Relaxed structures: Pm-3m BaZrO3(110) on P4mm BaTiO3(100)

2 cells of BaZrO3(110) on 3 of BaTiO3(100), with [001] along [001]; the film is strained by +0.5% and −3.7% in the plane and +0.9% along its normal. The learned potential PET-MAD placed the film on the substrate, for up to three pairs of terminations. DFT then relaxed up to 6 Å on each side of the interface, with the rest of the substrate held and the rest of the film rigid, and the same atoms of each slab alone.

The interface (29 Ba, 87 O, 15 Ti and 14 Zr atoms), relaxed in r2SCAN+rVV10:
145
Lattice="0 4.0379 0 -11.9285 0 0 0 0 53.76" pbc="T T F"
Ba -11.919 0.02 6.945
Ba -7.943 0.02 6.945
Ba -3.966 0.02 6.945
O -9.947 1.968 6.9
O -5.971 1.968 6.9
O -1.995 1.968 6.9
O -7.961 1.98 8.81
O -3.985 1.98 8.81
O -0.009 1.98 8.81
Ti -9.925 2.074 8.793
Ti -5.949 2.074 8.793
Ti -1.972 2.074 8.793
O -9.943 3.969 8.802
O -5.966 3.969 8.802
O -1.99 3.969 8.802
Ba -11.925 0.014 10.85
Ba -7.949 0.014 10.85
Ba -3.973 0.014 10.85
O -9.943 1.972 10.84
O -5.966 1.972 10.84
O -1.99 1.972 10.84
O -7.952 1.974 12.81
O -3.976 1.974 12.81
O 0 1.974 12.81
Ti -9.94 2.087 12.81
Ti -5.964 2.087 12.81
Ti -1.988 2.087 12.81
O -9.94 3.953 12.81
O -5.964 3.953 12.81
O -1.988 3.953 12.81
Ba -7.952 0.013 14.798
Ba -3.976 0.013 14.798
Ba 0 0.013 14.798
O -9.94 1.974 14.798
O -5.964 1.974 14.798
O -1.988 1.974 14.798
O -7.952 1.974 16.787
O -3.976 1.974 16.787
O 0 1.974 16.787
Ti -9.94 2.087 16.787
Ti -5.964 2.087 16.787
Ti -1.988 2.087 16.787
O -9.94 3.953 16.787
O -5.964 3.953 16.787
O -1.988 3.953 16.787
Ba -7.952 0.013 18.774
Ba -3.976 0.013 18.774
Ba 0 0.013 18.774
O -9.94 1.974 18.774
O -5.964 1.974 18.774
O -1.988 1.974 18.774
Ti -9.974 2.095 20.732
O -1.944 3.941 20.747
O -5.996 3.953 20.732
O -11.846 1.96 20.761
O -7.978 1.964 20.768
O -3.928 1.988 20.782
Ti -6.056 2.098 20.788
Ti -2.021 2.094 20.769
O -9.921 3.939 20.799
Ba -4.047 0.033 22.657
O -1.795 1.944 22.7
O -6.084 1.981 22.69
Ba -7.962 0.035 22.827
Ba -11.892 4.029 22.781
O -9.98 1.965 22.951
O -4.003 2.026 24.336
Ti -2.278 2.116 24.621
O -5.952 3.948 24.629
O -1.97 3.939 24.576
Ti -5.941 2.183 24.803
O -9.867 3.931 24.825
Ti -9.729 2.112 24.874
O -7.906 1.968 25.179
O -10.876 1.939 26.385
O -2.196 1.927 26.459
O -5.289 1.976 26.514
Ba -3.625 3.98 27.463
Zr -0.619 1.942 27.765
Ba -9.703 3.977 27.848
O -6.992 3.961 27.822
Zr -6.673 1.937 27.994
O -0.651 3.959 27.969
O -8.318 1.948 29.236
O -11.167 1.941 29.347
O -2.209 1.94 29.288
O -5.301 1.935 29.385
Zr -9.694 1.944 30.832
Zr -3.647 1.942 30.776
O -3.775 3.96 30.824
Ba -0.726 3.962 30.764
O -9.648 3.963 30.856
Ba -6.67 3.959 30.916
O -11.168 1.942 32.309
O -8.186 1.942 32.309
O -5.204 1.942 32.309
O -2.221 1.942 32.309
Zr -6.695 1.942 33.806
Zr -0.73 1.942 33.806
Ba -9.677 3.961 33.806
O -6.695 3.961 33.806
Ba -3.712 3.961 33.806
O -0.73 3.961 33.806
O -11.168 1.942 35.303
O -8.186 1.942 35.303
O -5.204 1.942 35.303
O -2.221 1.942 35.303
Zr -9.677 1.942 36.8
Zr -3.712 1.942 36.8
O -9.677 3.961 36.8
Ba -6.695 3.961 36.8
O -3.712 3.961 36.8
Ba -0.73 3.961 36.8
O -11.168 1.942 38.297
O -8.186 1.942 38.297
O -5.204 1.942 38.297
O -2.221 1.942 38.297
Zr -6.695 1.942 39.794
Zr -0.73 1.942 39.794
Ba -9.677 3.961 39.794
O -6.695 3.961 39.794
Ba -3.712 3.961 39.794
O -0.73 3.961 39.794
O -11.168 1.942 41.292
O -8.186 1.942 41.292
O -5.204 1.942 41.292
O -2.221 1.942 41.292
Zr -9.626 1.944 42.806
Zr -3.661 1.944 42.806
O -9.744 3.963 42.817
Ba -6.673 3.962 42.754
O -3.78 3.963 42.817
Ba -0.708 3.962 42.754
O -11.306 1.941 44.16
O -5.341 1.941 44.16
O -8.248 1.944 44.358
O -2.284 1.944 44.358
Zr -6.436 1.944 45.807
Zr -0.472 1.944 45.807
Ba -9.578 3.965 45.83
Ba -3.614 3.965 45.83
O -6.928 3.964 46.038
O -0.964 3.964 46.038
O -10.801 1.944 46.866
O -4.836 1.944 46.866

The strained slab of Pm-3m BaZrO3(110) alone (14 Ba, 42 O and 14 Zr atoms), relaxed in r2SCAN+rVV10:
70
Lattice="0 4.0379 0 -11.9285 0 0 0 0 33.6" pbc="T T F"
O -10.825 1.943 6.742
O -4.862 1.943 6.742
O -6.942 3.962 7.57
O -0.978 3.962 7.569
Zr -6.458 1.943 7.801
Zr -0.494 1.943 7.801
Ba -9.595 3.962 7.758
Ba -3.63 3.962 7.757
O -8.252 1.943 9.242
O -2.288 1.943 9.242
O -11.311 1.942 9.444
O -5.347 1.942 9.444
Zr -9.633 1.942 10.795
Zr -3.669 1.942 10.794
O -9.742 3.961 10.794
Ba -6.675 3.961 10.844
O -3.777 3.961 10.795
Ba -0.711 3.961 10.843
O -11.173 1.942 12.31
O -8.191 1.942 12.31
O -5.208 1.942 12.31
O -2.226 1.942 12.31
Zr -6.699 1.942 13.807
Zr -0.735 1.942 13.807
Ba -9.682 3.961 13.807
O -6.699 3.961 13.807
Ba -3.717 3.961 13.807
O -0.735 3.961 13.807
O -11.173 1.942 15.304
O -8.191 1.942 15.304
O -5.208 1.942 15.304
O -2.226 1.942 15.304
Zr -9.682 1.942 16.801
Zr -3.717 1.942 16.801
O -9.682 3.961 16.801
Ba -6.699 3.961 16.801
O -3.717 3.961 16.801
Ba -0.735 3.961 16.801
O -11.173 1.942 18.298
O -8.191 1.942 18.298
O -5.208 1.942 18.298
O -2.226 1.942 18.298
Zr -6.699 1.942 19.796
Zr -0.735 1.942 19.796
Ba -9.682 3.961 19.796
O -6.699 3.961 19.796
Ba -3.717 3.961 19.796
O -0.735 3.961 19.796
O -11.173 1.942 21.293
O -8.191 1.942 21.293
O -5.208 1.942 21.293
O -2.226 1.942 21.293
Zr -9.63 1.943 22.807
Zr -3.666 1.943 22.807
O -9.749 3.962 22.818
Ba -6.677 3.962 22.755
O -3.785 3.962 22.818
Ba -0.713 3.962 22.755
O -11.311 1.94 24.161
O -5.346 1.94 24.161
O -8.253 1.944 24.359
O -2.289 1.944 24.359
Zr -6.441 1.944 25.808
Zr -0.477 1.944 25.808
Ba -9.583 3.965 25.831
Ba -3.619 3.965 25.831
O -6.933 3.964 26.039
O -0.969 3.964 26.039
O -10.806 1.944 26.867
O -4.841 1.944 26.867

The interface (29 Ba, 87 O, 15 Ti and 14 Zr atoms), relaxed in r2SCAN+rVV10:
145
Lattice="0 4.0379 0 -11.9285 0 0 0 0 53.76" pbc="T T F"
O -11.832 1.929 6.565
O -7.856 1.929 6.565
O -3.88 1.929 6.565
O -9.893 3.887 6.587
O -5.917 3.887 6.587
O -1.941 3.887 6.587
Ti -10.016 2.096 6.698
Ti -6.04 2.096 6.698
Ti -2.064 2.096 6.698
Ba -7.971 0.009 8.498
Ba -3.995 0.009 8.498
Ba -0.019 0.009 8.498
O -9.918 1.966 8.578
O -5.942 1.966 8.578
O -1.965 1.966 8.578
O -11.88 1.962 10.565
O -7.904 1.962 10.565
O -3.928 1.962 10.565
Ti -10.009 2.101 10.583
Ti -6.033 2.101 10.583
Ti -2.057 2.101 10.583
O -9.921 3.935 10.568
O -5.945 3.935 10.568
O -1.969 3.935 10.568
Ba -7.952 0.013 12.551
Ba -3.976 0.013 12.551
Ba 0 0.013 12.551
O -9.94 1.974 12.551
O -5.964 1.974 12.551
O -1.988 1.974 12.551
O -7.952 1.974 14.539
O -3.976 1.974 14.539
O 0 1.974 14.539
Ti -9.94 2.087 14.539
Ti -5.964 2.087 14.539
Ti -1.988 2.087 14.539
O -9.94 3.953 14.539
O -5.964 3.953 14.539
O -1.988 3.953 14.539
Ba -7.952 0.013 16.527
Ba -3.976 0.013 16.527
Ba 0 0.013 16.527
O -9.94 1.974 16.527
O -5.964 1.974 16.527
O -1.988 1.974 16.527
O -7.952 1.974 18.515
O -3.976 1.974 18.515
O 0 1.974 18.515
Ti -9.94 2.087 18.515
Ti -5.964 2.087 18.515
Ti -1.988 2.087 18.515
O -9.94 3.953 18.515
O -5.964 3.953 18.515
O -1.988 3.953 18.515
Ba -7.948 0.011 20.473
Ba -3.959 0.01 20.468
Ba -0.014 0.013 20.502
O -9.952 1.981 20.54
O -5.98 1.97 20.461
O -1.97 1.973 20.488
O -7.98 1.978 22.499
O -3.988 1.982 22.465
Ti -9.915 2.084 22.542
Ti -5.929 2.062 22.488
O -5.974 3.979 22.46
O -2.002 3.961 22.511
O -11.911 1.982 22.575
Ti -2.002 2.082 22.565
O -9.923 3.962 22.578
Ba -7.86 0.009 24.347
O -5.977 1.981 24.341
Ba -4.055 0.011 24.417
Ba -0.01 0.012 24.401
O -2.072 1.972 24.443
O -9.843 1.983 24.613
O -11.283 4.033 26.988
O -5.13 4.034 27.035
Ba -9.859 2.013 27.309
O -7.185 2.017 27.811
O -1.246 2.016 28.03
Ba -3.911 2.016 28.12
Zr -6.745 4.036 28.164
Zr -0.827 4.036 28.295
O -8.51 4.037 29.495
O -2.607 4.036 29.548
O -5.612 4.037 29.769
O -11.602 4.037 29.851
Zr -9.866 4.037 31.049
O -4.039 2.018 31.118
Ba -6.979 2.018 31.196
Zr -3.941 4.036 31.153
O -9.934 2.018 31.259
Ba -0.915 2.018 31.257
O -11.426 4.037 32.635
O -8.444 4.037 32.635
O -5.461 4.037 32.635
O -2.479 4.037 32.635
Ba -9.934 2.018 34.133
O -6.952 2.018 34.133
Ba -3.97 2.018 34.133
O -0.988 2.018 34.133
Zr -6.952 4.037 34.133
Zr -0.988 4.037 34.133
O -11.426 4.037 35.63
O -8.444 4.037 35.63
O -5.461 4.037 35.63
O -2.479 4.037 35.63
O -9.934 2.018 37.127
Ba -6.952 2.018 37.127
O -3.97 2.018 37.127
Ba -0.988 2.018 37.127
Zr -9.934 4.037 37.127
Zr -3.97 4.037 37.127
O -11.426 4.037 38.624
O -8.444 4.037 38.624
O -5.461 4.037 38.624
O -2.479 4.037 38.624
Ba -9.934 2.018 40.121
O -6.952 2.018 40.121
Ba -3.97 2.018 40.121
O -0.988 2.018 40.121
Zr -6.952 4.037 40.121
Zr -0.988 4.037 40.121
O -11.426 4.037 41.618
O -8.444 4.037 41.618
O -5.461 4.037 41.618
O -2.479 4.037 41.618
Zr -9.883 0 43.132
Zr -3.919 0 43.132
O -10.002 2.019 43.144
Ba -6.93 2.019 43.081
O -4.038 2.019 43.144
Ba -0.966 2.019 43.081
O -11.563 4.036 44.486
O -5.599 4.036 44.486
O -8.506 0.001 44.685
O -2.542 0.001 44.685
Zr -6.694 0.001 46.133
Zr -0.73 0.001 46.133
Ba -9.836 2.022 46.156
Ba -3.872 2.022 46.156
O -7.186 2.021 46.365
O -1.222 2.021 46.365
O -11.059 0.001 47.193
O -5.094 0.001 47.193
